Relaxed point defects in Mg2SnSiAs4 (I-4)

Each is one defect in a periodic cell, named by the atoms that it adds and removes. Nearby atoms may have rearranged, and its site needn't be the most stable one. Unless it was free, the lattice is the bulk crystal's, which may come from another functional.

One interstitial As atom (As25Mg12Si6Sn6, charge -2, atomic moments summing to 0.5 μB), loosely relaxed in r2SCAN+rVV10:
49
Lattice="2.99 -8.9701 -5.6442 2.99 8.9701 -5.6442 8.9701 -2.99 5.6442" pbc="T T T"
Mg 5.893 -3.134 -8.462
Mg 5.983 3.021 -8.302
Si 8.878 -0.379 -8.176
As 4.441 -1.42 -7.093
As 7.592 1.262 -7.087
As 4.316 4.675 -7.122
As 10.277 -1.719 -6.82
As 7.831 -5.919 -5.675
Mg 3.031 2.996 -5.642
Sn 5.988 -0.021 -5.547
Mg 8.874 -3.339 -5.298
Sn 5.465 -6.481 -4.89
As 7.6 4.39 -4.473
As 10.677 1.634 -4.211
As 7.37 -1.633 -4.076
As 13.477 -1.577 -4.106
As 4.673 1.689 -4.13
As 4.504 7.473 -4.089
As 10.789 -4.454 -4.019
As 4.427 -4.209 -3.942
As 7.39 -8.043 -3.603
Mg 8.873 -5.959 -3.06
Si 6.264 3.092 -3.061
Mg 9.126 -0.029 -2.94
Si 12.117 -2.991 -2.802
Mg 2.991 0.121 -2.837
Si 5.903 -2.866 -2.733
As 4.986 4.612 -1.869
As 7.57 1.656 -1.707
As 10.532 -7.541 -1.606
As 7.415 -4.295 -1.63
As 1.364 1.713 -1.615
As 10.646 4.515 -1.601
As 10.682 -1.605 -1.542
As 4.594 -1.4 -1.438
Mg 6.183 -6.068 -0.232
Sn 9.029 -9.031 -0.053
Mg 5.856 0.478 -0.098
Sn 9.092 3.044 -0.104
Mg 11.923 -6.012 -0.045
Sn 3.007 -2.913 -0.029
Sn 8.956 -2.907 -0.03
Mg 0.127 0.073 -0.034
As 7.441 -1.225 1.32
As 10.407 -4.525 1.442
As 10.333 1.328 1.427
Mg 5.934 -2.903 2.734
Si 8.882 0.005 2.744
Si 9.014 -5.897 2.77

One interstitial Si atom (As24Mg12Si7Sn6, charge +4), relaxed in r2SCAN+rVV10:
49
Lattice="2.99 -8.9701 -5.6442 2.99 8.9701 -5.6442 8.9701 -2.99 5.6442" pbc="T T T"
Mg 6.158 -2.986 -8.51
Si 8.927 -0.044 -8.476
As 4.343 -1.334 -7.262
As 10.366 -1.403 -7.179
As 7.495 1.326 -7.219
As 4.309 4.627 -7.151
As 7.568 -4.672 -7.149
Mg 8.917 -3.033 -5.72
Mg 3.08 2.987 -5.651
Mg 8.855 2.992 -5.725
Sn 5.947 -6.051 -5.645
Mg 14.903 -2.969 -5.618
Mg 3.029 -2.998 -5.476
Sn 6.099 0.003 -5.495
Sn 11.755 0.032 -5.54
As 7.326 -7.683 -4.173
As 13.351 -1.495 -4.181
As 7.314 4.347 -4.177
As 4.592 7.609 -4.215
As 4.633 -4.414 -4.134
As 10.723 -4.432 -4.092
As 7.434 -1.703 -4.109
As 4.532 1.546 -4.106
As 10.467 1.725 -4.139
Mg 8.801 -6.049 -2.88
Si 5.945 2.98 -2.877
Mg 2.948 -5.907 -2.796
Si 5.998 -3.04 -2.812
Si 11.961 -2.766 -2.816
Mg 2.988 -0.086 -2.779
Mg 8.95 0.018 -2.841
Si 11.941 -5.961 -2.733
As 10.62 -7.609 -1.573
As 7.258 1.558 -1.56
As 10.624 4.473 -1.607
As 7.359 -4.425 -1.511
As 4.632 -1.654 -1.531
As 10.524 -1.533 -1.461
As 1.369 1.534 -1.521
Sn 8.972 3.005 -0.332
Sn 2.985 -2.991 -0.04
Sn 8.958 -3.039 -0.021
Mg 5.945 -0.048 -0.013
As 7.549 -1.426 1.435
As 10.355 -4.602 1.488
As 10.192 1.481 1.562
Mg 5.93 -3.008 2.721
Si 8.968 -5.959 2.787
Si 8.938 -0.177 2.805

One interstitial Si atom (As24Mg12Si7Sn6, charge +2), loosely relaxed in r2SCAN+rVV10:
49
Lattice="2.99 -8.9701 -5.6442 2.99 8.9701 -5.6442 8.9701 -2.99 5.6442" pbc="T T T"
Mg 6.017 -0.001 -11.231
Mg 5.994 -2.939 -8.461
Mg 5.971 2.993 -8.46
As 7.618 -4.564 -7.193
As 4.375 -1.364 -7.158
As 7.636 1.403 -7.207
As 4.316 4.599 -7.191
As 10.342 -1.417 -7.093
Sn 6.058 -5.956 -5.677
Sn 6.02 0.017 -5.686
Mg 8.942 -3.003 -5.607
Sn 11.931 -0.037 -5.582
Mg 8.933 2.965 -5.625
Sn 5.926 5.931 -5.647
As 4.566 -4.418 -4.21
As 4.632 1.636 -4.186
As 7.489 -7.574 -4.098
As 10.563 -4.38 -4.106
As 7.342 -1.608 -4.139
As 13.366 -1.628 -4.122
As 10.56 1.636 -4.148
As 7.381 4.371 -4.143
As 4.651 7.612 -4.128
Mg 2.943 0.029 -3.006
Si 5.89 -2.972 -2.907
Mg 8.97 -0.002 -2.867
Si 6.043 -8.997 -2.789
Si 11.968 -2.98 -2.813
Si 5.988 3.007 -2.84
Mg 8.919 6.013 -2.828
Mg 8.857 -5.748 -2.617
As 4.391 -1.673 -1.675
As 10.652 4.485 -1.578
As 10.549 -7.627 -1.517
As 10.592 -1.556 -1.55
As 1.462 1.529 -1.47
As 7.402 1.629 -1.505
As 7.177 -4.252 -1.433
Mg 5.779 -0.119 -0.309
Sn 8.929 -2.892 -0.091
Sn 9.056 3.106 -0.051
Mg 11.954 -5.94 -0.048
Mg 11.962 0.01 -0.012
As 10.282 -4.559 1.383
As 7.563 -1.264 1.535
Si 7.18 1.339 1.481
As 10.372 1.391 1.513
Si 8.97 -5.942 2.775
Si 9.098 -0.026 2.92

One interstitial Si atom (As24Mg12Si7Sn6, charge +3, atomic moments summing to 0.5 μB), relaxed in r2SCAN+rVV10:
49
Lattice="2.99 -8.9701 -5.6442 2.99 8.9701 -5.6442 8.9701 -2.99 5.6442" pbc="T T T"
Mg 6.12 -2.986 -8.49
Si 8.939 -0.032 -8.474
Mg 5.949 3.022 -8.448
As 7.565 -4.663 -7.161
As 4.326 -1.367 -7.193
As 10.338 -1.417 -7.178
As 7.546 1.355 -7.198
As 4.333 4.618 -7.171
Mg 8.914 -3.029 -5.717
Mg 3.059 2.997 -5.672
Mg 8.898 2.991 -5.69
Sn 5.952 -6.034 -5.644
Mg 14.906 -2.99 -5.623
Sn 6.076 0.015 -5.551
Sn 11.809 -0.014 -5.573
Mg 3.008 -3.014 -5.487
As 7.336 -7.659 -4.164
As 13.344 -1.556 -4.157
As 7.326 4.353 -4.174
As 4.587 7.603 -4.192
As 4.621 -4.415 -4.119
As 10.664 -4.409 -4.123
As 7.407 -1.684 -4.13
As 4.542 1.567 -4.138
As 10.503 1.676 -4.146
Mg 8.811 -6.013 -2.859
Mg 8.953 0.005 -2.85
Si 5.948 2.981 -2.879
Si 11.947 -5.978 -2.785
Si 5.98 -3.015 -2.814
Si 11.949 -2.828 -2.794
Mg 2.984 -0.047 -2.797
As 7.264 1.551 -1.575
As 10.621 4.454 -1.618
As 10.597 -7.59 -1.541
As 7.342 -4.396 -1.504
As 4.612 -1.627 -1.529
As 10.528 -1.546 -1.465
As 1.36 1.546 -1.505
Sn 8.966 2.998 -0.311
Sn 2.981 -2.989 -0.035
Sn 8.954 -3.022 -0.008
Mg 5.948 -0.032 -0.009
As 10.355 -4.594 1.498
As 7.553 -1.401 1.454
As 10.252 1.431 1.512
Mg 5.934 -2.994 2.735
Si 8.973 -5.973 2.779
Si 8.941 -0.135 2.823

One interstitial Si atom (As24Mg12Si7Sn6, charge +1, atomic moments summing to 0.5 μB), loosely relaxed in r2SCAN+rVV10:
49
Lattice="2.99 -8.9701 -5.6442 2.99 8.9701 -5.6442 8.9701 -2.99 5.6442" pbc="T T T"
Mg 6.049 -2.932 -8.492
As 7.61 -4.578 -7.197
As 4.396 -1.361 -7.204
As 7.633 1.417 -7.193
As 4.339 4.618 -7.2
As 10.331 -1.413 -7.102
Sn 6.021 0.009 -5.696
Mg 3.032 2.978 -5.711
Sn 5.932 5.968 -5.653
Sn 6.014 -5.927 -5.646
Mg 8.957 -3.031 -5.625
Sn 11.919 -0.025 -5.588
Mg 8.935 2.991 -5.618
As 4.515 -4.35 -4.205
As 7.343 -1.635 -4.167
As 4.622 1.616 -4.203
As 4.645 7.662 -4.155
As 7.496 -7.568 -4.092
As 10.583 -4.372 -4.111
As 13.384 -1.607 -4.145
As 10.547 1.636 -4.139
As 7.359 4.387 -4.148
Mg 2.931 0.029 -2.987
Si 11.985 -2.966 -2.851
Si 5.874 -2.946 -2.891
Mg 8.953 -0.015 -2.893
Si 5.978 2.996 -2.854
Si 6.042 -8.968 -2.793
Mg 2.992 -5.96 -2.828
Mg 8.93 5.985 -2.798
Mg 8.869 -5.689 -2.623
As 4.42 -1.616 -1.638
As 10.596 -1.564 -1.582
As 7.369 1.591 -1.561
As 10.595 -7.64 -1.498
As 1.451 1.555 -1.487
As 10.579 4.404 -1.523
As 7.182 -4.226 -1.423
Mg 5.83 -0.089 -0.251
Mg 11.966 -5.897 -0.074
Sn 8.962 -2.887 -0.057
Mg 0.005 0 -0.009
Sn 8.974 2.96 0.012
As 10.296 -4.598 1.393
As 7.54 -1.293 1.544
As 10.483 1.379 1.483
Si 7.067 1.204 1.734
Si 8.949 -5.941 2.794
Si 9.155 -0.009 2.839

One interstitial Sn atom (As24Mg12Si6Sn7, charge +4), relaxed in r2SCAN+rVV10:
49
Lattice="2.99 -8.9701 -5.6442 2.99 8.9701 -5.6442 8.9701 -2.99 5.6442" pbc="T T T"
Mg 6.046 0.03 -11.184
Mg 5.948 2.985 -8.452
Mg 5.993 -2.953 -8.434
Si 8.991 -0.076 -8.391
As 7.611 1.397 -7.216
As 4.287 4.606 -7.2
As 7.587 -4.571 -7.149
As 10.317 -1.464 -7.066
As 4.424 -1.37 -7.122
Sn 6.012 0.062 -5.658
Mg 8.865 3 -5.656
Sn 5.922 5.935 -5.659
Sn 6.094 -5.963 -5.572
Mg 8.877 -3.012 -5.551
Mg 3.115 -2.949 -5.624
Sn 11.889 -0.087 -5.56
As 10.622 -4.42 -4.166
As 4.615 1.679 -4.17
As 10.563 1.697 -4.22
As 4.61 -4.421 -4.123
As 13.308 -1.679 -4.106
As 7.341 -1.544 -4.103
As 7.356 4.386 -4.139
As 4.632 7.585 -4.114
As 7.463 -7.627 -4.043
Mg 3.04 0.005 -2.968
Si 5.937 -2.952 -2.877
Mg 9.019 0.025 -2.867
Si 5.964 3.038 -2.819
Si 11.976 -3.024 -2.727
Mg 8.677 -6.037 -2.225
As 10.828 4.641 -1.769
As 4.474 -1.663 -1.601
As 10.607 -1.548 -1.541
As 7.433 1.703 -1.462
As 7.211 -4.192 -1.366
As 1.586 1.472 -1.388
As 10.721 -7.732 -1.341
Sn 9.212 3.324 -0.293
Mg 5.829 -0.11 -0.184
Sn 8.999 -2.877 -0.042
Mg 11.926 0.052 0.012
As 10.392 -4.547 1.358
Sn 7.426 1.666 1.512
As 7.648 -1.273 1.595
As 10.293 1.443 1.552
Si 9.054 -5.941 2.674
Mg 5.887 -2.904 2.744
Si 9.197 -0.14 3.011

One interstitial Sn atom (As24Mg12Si6Sn7, charge +2), relaxed in r2SCAN+rVV10:
49
Lattice="2.99 -8.9701 -5.6442 2.99 8.9701 -5.6442 8.9701 -2.99 5.6442" pbc="T T T"
Mg 6.057 0.027 -11.178
Mg 5.999 -2.974 -8.438
Si 9.008 -0.025 -8.403
Mg 5.967 2.991 -8.415
As 7.63 1.401 -7.16
As 7.61 -4.577 -7.142
As 4.414 -1.376 -7.132
As 10.357 -1.405 -7.078
As 4.326 4.611 -7.147
Sn 6.049 -5.955 -5.608
Mg 3.084 -2.964 -5.634
Mg 8.947 -2.994 -5.596
Sn 6.026 0.019 -5.642
Sn 11.948 -0.036 -5.553
Mg 2.986 3.004 -5.637
Mg 8.925 2.96 -5.577
Sn 5.948 5.963 -5.632
As 4.627 1.646 -4.163
As 7.426 -7.589 -4.079
As 4.59 -4.415 -4.125
As 10.58 -4.373 -4.094
As 7.361 -1.607 -4.102
As 13.371 -1.634 -4.091
As 10.588 1.644 -4.122
As 7.37 4.388 -4.126
As 4.64 7.589 -4.086
Mg 2.968 0.037 -2.965
Mg 9.016 -0.017 -2.852
Si 5.92 -2.965 -2.85
Si 11.997 -2.996 -2.773
Si 5.977 3.03 -2.828
Mg 8.793 -5.8 -2.46
As 10.777 4.604 -1.675
As 4.424 -1.645 -1.646
As 7.464 1.681 -1.564
As 10.61 -1.583 -1.521
As 10.632 -7.629 -1.375
As 1.5 1.527 -1.43
As 7.176 -4.228 -1.34
Mg 5.844 -0.137 -0.262
Sn 9.197 3.252 -0.174
Sn 8.986 -2.926 -0.028
As 10.373 -4.586 1.39
Sn 7.328 1.58 1.417
As 7.614 -1.325 1.528
As 10.361 1.399 1.523
Si 9.038 -5.944 2.762
Mg 5.931 -2.922 2.782
Si 9.096 -0.077 2.967

One interstitial Sn atom (As24Mg12Si6Sn7, charge +3, atomic moments summing to 0.5 μB), relaxed in r2SCAN+rVV10:
49
Lattice="2.99 -8.9701 -5.6442 2.99 8.9701 -5.6442 8.9701 -2.99 5.6442" pbc="T T T"
Mg 6.053 0.026 -11.183
Mg 6.001 -2.961 -8.449
Si 9.006 -0.04 -8.396
Mg 5.96 2.987 -8.423
As 7.623 1.397 -7.179
As 4.311 4.608 -7.167
As 7.598 -4.569 -7.149
As 4.421 -1.377 -7.134
As 10.344 -1.428 -7.077
Sn 6.067 -5.952 -5.597
Mg 8.919 -2.997 -5.584
Mg 3.097 -2.95 -5.627
Sn 11.919 -0.055 -5.556
Sn 6.022 0.031 -5.648
Mg 8.91 2.963 -5.607
Sn 5.938 5.945 -5.64
As 4.623 1.655 -4.168
As 7.445 -7.59 -4.058
As 4.594 -4.419 -4.122
As 10.593 -4.399 -4.128
As 7.356 -1.583 -4.101
As 13.349 -1.649 -4.1
As 10.571 1.659 -4.148
As 7.368 4.376 -4.132
As 4.648 7.594 -4.102
Mg 2.993 0.023 -2.97
Si 5.926 -2.959 -2.863
Si 11.994 -3.011 -2.76
Mg 9.012 -0.004 -2.841
Si 5.965 3.033 -2.824
Mg 8.784 -5.821 -2.412
As 10.789 4.616 -1.71
As 4.438 -1.656 -1.632
As 10.614 -1.576 -1.531
As 7.433 1.685 -1.503
As 10.667 -7.667 -1.374
As 1.538 1.504 -1.412
As 7.18 -4.21 -1.34
Mg 5.813 -0.14 -0.208
Sn 9.201 3.272 -0.215
Sn 8.992 -2.905 -0.036
Mg 11.95 0.022 0.004
As 10.37 -4.573 1.381
As 10.337 1.414 1.527
Sn 7.361 1.598 1.454
As 7.634 -1.3 1.562
Si 9.039 -5.947 2.734
Mg 5.909 -2.918 2.763
Si 9.147 -0.098 2.988

One interstitial Sn atom (As24Mg12Si6Sn7, charge +1, atomic moments summing to 0.5 μB), relaxed in r2SCAN+rVV10:
49
Lattice="2.99 -8.9701 -5.6442 2.99 8.9701 -5.6442 8.9701 -2.99 5.6442" pbc="T T T"
Mg 5.961 -0.097 -11.148
Mg 5.933 -3.035 -8.406
Si 8.929 -0.009 -8.406
Mg 5.917 3.031 -8.418
As 7.573 -4.605 -7.109
As 4.394 -1.352 -7.148
As 10.279 -1.39 -7.067
As 7.566 1.425 -7.15
As 4.265 4.663 -7.147
Mg 3.121 -3.017 -5.685
Mg 8.926 -3.022 -5.576
Sn 5.984 0.03 -5.62
Sn 11.928 -0.035 -5.573
Mg 8.935 2.979 -5.612
Sn 5.927 5.988 -5.647
Sn 6.051 -6.015 -5.542
As 7.321 4.37 -4.171
As 4.6 -4.407 -4.104
As 10.615 -4.367 -4.125
As 7.355 -1.594 -4.1
As 13.349 -1.625 -4.092
As 4.582 1.65 -4.13
As 10.581 1.657 -4.143
As 7.433 -7.631 -4.027
As 4.584 7.519 -4.04
Mg 2.964 -0.002 -2.913
Mg 8.998 0.015 -2.851
Si 5.945 -2.97 -2.825
Si 11.959 -2.97 -2.773
Si 5.96 3.03 -2.81
Mg 8.882 -5.869 -2.563
As 10.802 4.816 -1.954
As 4.503 -1.618 -1.58
As 7.54 1.773 -1.571
As 10.588 -1.551 -1.511
As 10.658 -7.693 -1.379
As 7.259 -4.281 -1.402
As 1.501 1.393 -1.272
Sn 9.404 3.415 -0.254
Mg 5.893 -0.019 -0.21
Sn 8.99 -2.931 -0.016
Mg 11.924 0.036 0.028
As 10.44 -4.608 1.329
Sn 7.613 1.615 1.355
As 7.62 -1.325 1.534
As 10.317 1.258 1.66
Si 9.033 -5.885 2.699
Mg 5.796 -2.852 2.689
Si 9.127 -0.231 3.085

Mg in place of one As atom (As23Mg13Si6Sn6, charge +1), loosely relaxed in r2SCAN+rVV10:
48
Lattice="2.99 -8.9701 -5.6442 2.99 8.9701 -5.6442 8.9701 -2.99 5.6442" pbc="T T T"
As 7.556 -1.326 -9.682
Mg 6.102 -3.123 -8.436
Si 8.953 0.045 -8.369
As 4.441 -1.498 -7.172
As 7.578 1.467 -7.104
As 4.398 4.733 -7.132
As 10.281 -1.351 -6.965
Mg 8.758 -3.1 -5.657
Sn 5.883 0.075 -5.695
Sn 5.927 -6.016 -5.574
Mg 14.78 -3.065 -5.527
Mg 2.964 -2.9 -5.547
As 4.399 1.673 -4.3
As 10.563 -4.291 -4.15
As 4.644 -4.244 -4.111
As 7.286 4.453 -4.139
As 7.368 -7.536 -4.022
As 13.315 -1.514 -4.029
As 7.369 -1.356 -4.009
As 10.448 1.636 -4.043
Mg 10.005 -1.096 -3.891
Si 5.996 2.816 -2.998
Mg 3.018 -5.855 -2.776
Mg 8.96 -5.851 -2.785
Mg 2.922 0.074 -2.829
Si 12.011 -3.051 -2.743
Si 5.999 -2.858 -2.747
Mg 8.02 1.102 -2.7
Si 11.858 3.053 -2.714
Mg 8.895 5.947 -2.689
As 10.635 -7.48 -1.515
As 7.329 -4.291 -1.468
As 10.621 -1.647 -1.456
As 4.668 -1.383 -1.486
As 4.661 4.136 -1.5
As 1.278 1.527 -1.365
As 10.373 4.242 -1.341
Mg 11.866 0.188 -0.077
Sn 9.034 -8.831 -0.014
Mg 5.935 -5.859 0.037
Sn 3.013 -2.806 0.02
Sn 8.649 2.645 0.018
Sn 8.913 -2.929 0.064
Mg 6.071 0.164 0.125
As 10.248 -4.572 1.568
As 7.528 -1.349 1.616
As 10.335 1.394 1.617
Si 9.009 -0.025 2.902

Mg in place of one As atom (As23Mg13Si6Sn6, charge +3), relaxed in r2SCAN+rVV10:
48
Lattice="2.99 -8.9701 -5.6442 2.99 8.9701 -5.6442 8.9701 -2.99 5.6442" pbc="T T T"
Mg 6.013 -3.039 -8.522
As 7.582 1.453 -7.251
As 4.451 -1.517 -7.12
As 10.268 -1.376 -7.072
As 4.37 4.616 -7.125
As 7.54 -4.636 -7.041
Sn 6.014 0.043 -5.742
Sn 5.865 -6.006 -5.553
Mg 8.844 -2.964 -5.57
Mg 14.785 -3.049 -5.522
Mg 2.955 -2.914 -5.523
As 10.545 -4.391 -4.167
As 7.387 -7.518 -4.089
As 4.661 -4.213 -4.093
As 4.539 1.54 -4.114
As 10.463 1.663 -4.09
As 7.358 4.353 -4.114
As 4.616 7.587 -4.124
As 13.248 -1.551 -4.041
As 7.446 -1.263 -3.915
Mg 10.067 -0.909 -3.574
Si 5.682 3.21 -3.036
Mg 2.984 -5.868 -2.871
Si 5.996 -8.953 -2.831
Mg 8.948 -5.894 -2.761
Si 12.017 -3.144 -2.77
Si 6.046 -2.855 -2.758
Mg 7.992 1.358 -2.822
Mg 2.844 0.016 -2.715
Si 11.875 3.016 -2.709
Mg 8.933 5.966 -2.693
As 10.598 -7.485 -1.463
As 7.355 -4.279 -1.468
As 4.666 -1.455 -1.486
As 1.247 1.567 -1.367
As 10.426 4.262 -1.369
As 10.725 -1.777 -1.31
Sn 8.973 -8.91 -0.065
Mg 5.953 -5.93 -0.097
Sn 2.999 -2.891 -0.057
Sn 8.711 2.701 -0.093
Mg 11.919 0.089 0.033
Sn 8.911 -2.967 0.124
Mg 6.048 0.099 0.101
As 10.26 -4.604 1.61
As 7.52 -1.35 1.61
As 10.284 1.36 1.568
Si 8.944 0.002 2.913

Mg in place of one As atom (As23Mg13Si6Sn6, charge +5), loosely relaxed in r2SCAN+rVV10:
48
Lattice="2.99 -8.9701 -5.6442 2.99 8.9701 -5.6442 8.9701 -2.99 5.6442" pbc="T T T"
Mg 6.183 -3.053 -8.356
As 7.621 1.517 -7.255
As 4.431 -1.458 -7.233
As 10.338 -1.287 -7.162
As 4.429 4.602 -7.19
As 7.765 -4.769 -6.993
Sn 6.027 0.05 -5.912
Mg 3.011 -2.943 -5.663
Mg 9.068 -2.911 -5.679
Sn 5.897 -6.045 -5.647
Mg 14.854 -2.967 -5.575
As 4.543 1.582 -4.265
As 4.632 -4.3 -4.222
As 7.379 4.483 -4.21
As 7.375 -7.499 -4.114
As 10.57 -4.316 -4.077
As 7.358 -1.485 -4.135
As 13.292 -1.531 -4.124
As 10.507 1.713 -4.126
As 4.571 7.654 -4.097
Si 5.658 3.344 -3.24
Mg 9.535 -0.413 -3.13
Mg 3.013 -5.911 -2.945
Si 6.024 -3.02 -2.862
Mg 2.801 0.013 -2.881
Si 5.99 -8.89 -2.834
Mg 9.006 -5.97 -2.785
Si 12.03 -2.976 -2.793
Si 11.982 2.971 -2.806
Mg 6.126 0.284 -2.658
Mg 8.94 5.998 -2.68
As 4.593 -1.562 -1.634
As 10.59 -7.536 -1.471
As 7.371 -4.358 -1.539
As 1.307 1.55 -1.471
As 10.542 4.318 -1.508
As 10.698 -1.733 -1.328
Mg 11.879 0.158 -0.103
Sn 8.942 -8.873 0.003
Mg 5.961 -5.92 -0.049
Sn 8.936 -3.049 0.044
Sn 2.89 -2.872 -0.03
Sn 9.358 3.19 0.42
Mg 5.598 -0.481 0.523
As 10.331 -4.662 1.482
As 7.631 -1.446 1.588
As 10.454 1.278 1.691
Si 8.912 -0.014 2.93

Mg in place of one As atom (As23Mg13Si6Sn6, charge -1), loosely relaxed in r2SCAN+rVV10:
48
Lattice="2.99 -8.9701 -5.6442 2.99 8.9701 -5.6442 8.9701 -2.99 5.6442" pbc="T T T"
Mg 5.93 -3.027 -8.569
As 7.604 -4.55 -7.235
As 4.335 -1.426 -7.227
As 10.337 -1.39 -7.16
As 7.665 1.439 -7.232
As 4.369 4.557 -7.178
Sn 5.919 0.072 -5.84
Sn 6.102 -5.975 -5.651
Mg 3.009 -3.005 -5.632
Mg 8.942 -2.97 -5.641
Sn 11.903 0.024 -5.618
As 7.523 -7.596 -4.174
As 4.679 -4.334 -4.152
As 10.58 -4.329 -4.222
As 7.363 -1.482 -4.185
As 4.596 1.734 -4.239
As 7.38 4.513 -4.231
As 13.324 -1.583 -4.13
As 10.466 1.596 -4.068
As 4.569 7.65 -4.148
Si 6.056 -8.955 -2.884
Mg 3.026 -5.95 -2.887
Si 11.916 -2.997 -2.858
Mg 2.977 0.053 -2.862
Mg 9.058 -5.898 -2.834
Si 6.021 -2.924 -2.809
Si 11.899 2.967 -2.775
Si 6.211 3.086 -2.783
Mg 6.245 0.448 -2.656
Mg 8.987 5.869 -2.69
Mg 9.064 -0.064 -2.526
As 10.585 -7.595 -1.476
As 7.389 -4.344 -1.503
As 10.691 -1.654 -1.363
As 4.728 -1.463 -1.438
As 1.406 1.578 -1.4
As 10.453 4.145 -1.371
Sn 8.353 2.649 -0.339
Sn 2.939 -2.896 -0.067
Mg 5.975 -5.927 0.012
Mg 11.832 5.922 -0.025
Sn 9.006 -3.017 0.078
Mg 6.411 0.008 0.135
Mg 11.857 0.152 0.081
As 10.172 1.469 1.485
As 10.37 -4.674 1.562
As 7.664 -1.511 1.729
Si 9.061 0 2.895

Mg in place of one As atom (As23Mg13Si6Sn6, charge -3), relaxed in r2SCAN+rVV10:
48
Lattice="2.99 -8.9701 -5.6442 2.99 8.9701 -5.6442 8.9701 -2.99 5.6442" pbc="T T T"
Mg 5.774 -3.046 -8.724
As 4.309 -1.367 -7.322
As 7.505 -4.391 -7.225
As 10.371 -1.362 -7.094
As 7.635 1.452 -7.112
As 4.437 4.612 -7.131
Sn 5.871 0.043 -5.801
Sn 6.094 -5.958 -5.68
Mg 3.065 -2.997 -5.73
Sn 5.981 6.03 -5.566
Mg 9.007 -2.98 -5.549
As 10.822 -4.391 -4.431
As 4.664 -4.339 -4.162
As 4.567 1.698 -4.192
As 7.423 -7.559 -4.071
As 7.36 -1.459 -4.118
As 13.365 -1.541 -4.108
As 10.669 1.715 -4.085
As 7.403 4.448 -4.054
As 4.581 7.658 -4.085
Mg 9.232 -5.874 -3.034
Si 11.828 -2.94 -2.934
Si 6.017 -8.934 -2.764
Mg 3.044 -5.933 -2.826
Si 6.043 -2.975 -2.806
Mg 2.97 0.027 -2.85
Mg 9.153 0.201 -2.592
Mg 6.194 0.407 -2.564
Si 6.052 3.094 -2.638
Mg 9.078 5.779 -2.48
As 10.665 -7.602 -1.568
As 7.451 -4.41 -1.553
As 4.69 -1.56 -1.445
As 10.654 -1.55 -1.429
As 1.422 1.55 -1.401
As 10.564 4.077 -1.208
Sn 7.778 2.068 -0.866
Sn 9.016 -8.875 0.009
Sn 9.012 -2.971 0.027
Mg 11.869 5.93 -0.015
Mg 6.026 -5.904 0.081
Mg 11.858 0.171 0.093
Mg 6.152 -0.027 0.295
As 10.031 1.452 1.318
As 10.469 -4.628 1.452
As 7.629 -1.554 1.736
Si 9.127 -0.033 2.813
Si 9.031 -5.829 2.934

Mg in place of one As atom (As23Mg13Si6Sn6, charge +2, atomic moments summing to 0.5 μB), loosely relaxed in r2SCAN+rVV10:
48
Lattice="2.99 -8.9701 -5.6442 2.99 8.9701 -5.6442 8.9701 -2.99 5.6442" pbc="T T T"
Mg 6.055 -3.08 -8.473
Si 8.965 0.04 -8.386
As 4.431 -1.496 -7.155
As 7.578 1.468 -7.147
As 4.388 4.692 -7.128
As 10.279 -1.347 -6.97
Sn 5.93 0.06 -5.715
Sn 5.899 -6.023 -5.56
Mg 8.758 -3.068 -5.639
Mg 14.797 -3.053 -5.514
Mg 2.962 -2.902 -5.535
As 10.548 -4.32 -4.157
As 4.457 1.622 -4.236
As 4.649 -4.235 -4.11
As 10.453 1.64 -4.052
As 7.329 4.429 -4.125
As 4.593 7.624 -4.054
As 7.374 -7.527 -4.031
As 13.301 -1.52 -4.034
As 7.385 -1.327 -3.973
Mg 10.026 -1.079 -3.869
Si 5.914 2.952 -2.977
Mg 3.012 -5.855 -2.805
Mg 8.954 -5.861 -2.769
Si 12.013 -3.07 -2.758
Si 6.01 -2.865 -2.75
Mg 2.89 0.051 -2.798
Mg 8.031 1.141 -2.709
Si 11.868 3.04 -2.719
Mg 8.906 5.973 -2.676
As 10.631 -7.471 -1.504
As 7.335 -4.288 -1.466
As 4.649 -1.424 -1.49
As 4.597 4.201 -1.478
As 10.628 -1.664 -1.442
As 1.268 1.536 -1.37
As 10.413 4.273 -1.359
Mg 11.888 0.14 -0.053
Sn 9.034 -8.838 -0.023
Mg 5.95 -5.884 0.002
Sn 2.999 -2.845 0.004
Sn 8.715 2.708 -0.031
Sn 8.914 -2.936 0.071
Mg 6.02 0.104 0.135
As 10.249 -4.579 1.573
As 7.529 -1.353 1.612
As 10.319 1.368 1.592
Si 8.982 -0.019 2.908

Mg in place of one As atom (As23Mg13Si6Sn6, charge +4, atomic moments summing to 0.4 μB), relaxed in r2SCAN+rVV10:
48
Lattice="2.99 -8.9701 -5.6442 2.99 8.9701 -5.6442 8.9701 -2.99 5.6442" pbc="T T T"
Mg 6.102 -3.023 -8.434
As 4.391 -1.452 -7.236
As 7.605 1.482 -7.21
As 4.442 4.623 -7.189
As 7.654 -4.663 -7.08
As 10.328 -1.315 -7.141
Sn 5.956 0.057 -5.866
Mg 3.011 -2.957 -5.654
Mg 9.008 -2.944 -5.67
Sn 5.943 -6.001 -5.639
Mg 14.884 -2.964 -5.591
Sn 5.923 6.048 -5.613
As 4.507 1.631 -4.28
As 4.623 -4.308 -4.189
As 10.564 1.716 -4.165
As 7.395 4.43 -4.156
As 7.36 -7.504 -4.085
As 10.553 -4.336 -4.105
As 13.312 -1.556 -4.123
As 7.321 -1.481 -4.139
As 4.58 7.65 -4.11
Mg 9.444 -0.321 -3.14
Si 5.872 3.112 -3.005
Mg 3.018 -5.929 -2.913
Mg 2.848 0.044 -2.892
Si 5.976 -8.909 -2.81
Mg 9.004 -5.975 -2.78
Si 6.004 -2.998 -2.84
Si 12.003 -2.986 -2.818
Mg 8.934 5.992 -2.705
Mg 6.159 0.368 -2.626
As 4.596 -1.545 -1.594
As 10.603 -7.55 -1.483
As 7.36 -4.36 -1.541
As 1.344 1.571 -1.457
As 10.561 4.336 -1.519
As 10.642 -1.704 -1.409
Mg 11.915 0.111 -0.146
Sn 8.969 -8.908 -0.007
Mg 5.957 -5.921 -0.033
Sn 8.937 -3.037 0.021
Sn 9.31 3.163 0.35
Mg 5.648 -0.419 0.505
As 10.351 -4.627 1.478
As 7.641 -1.449 1.593
As 10.432 1.259 1.603
Si 9.015 -5.981 2.827
Si 8.942 -0.019 2.919
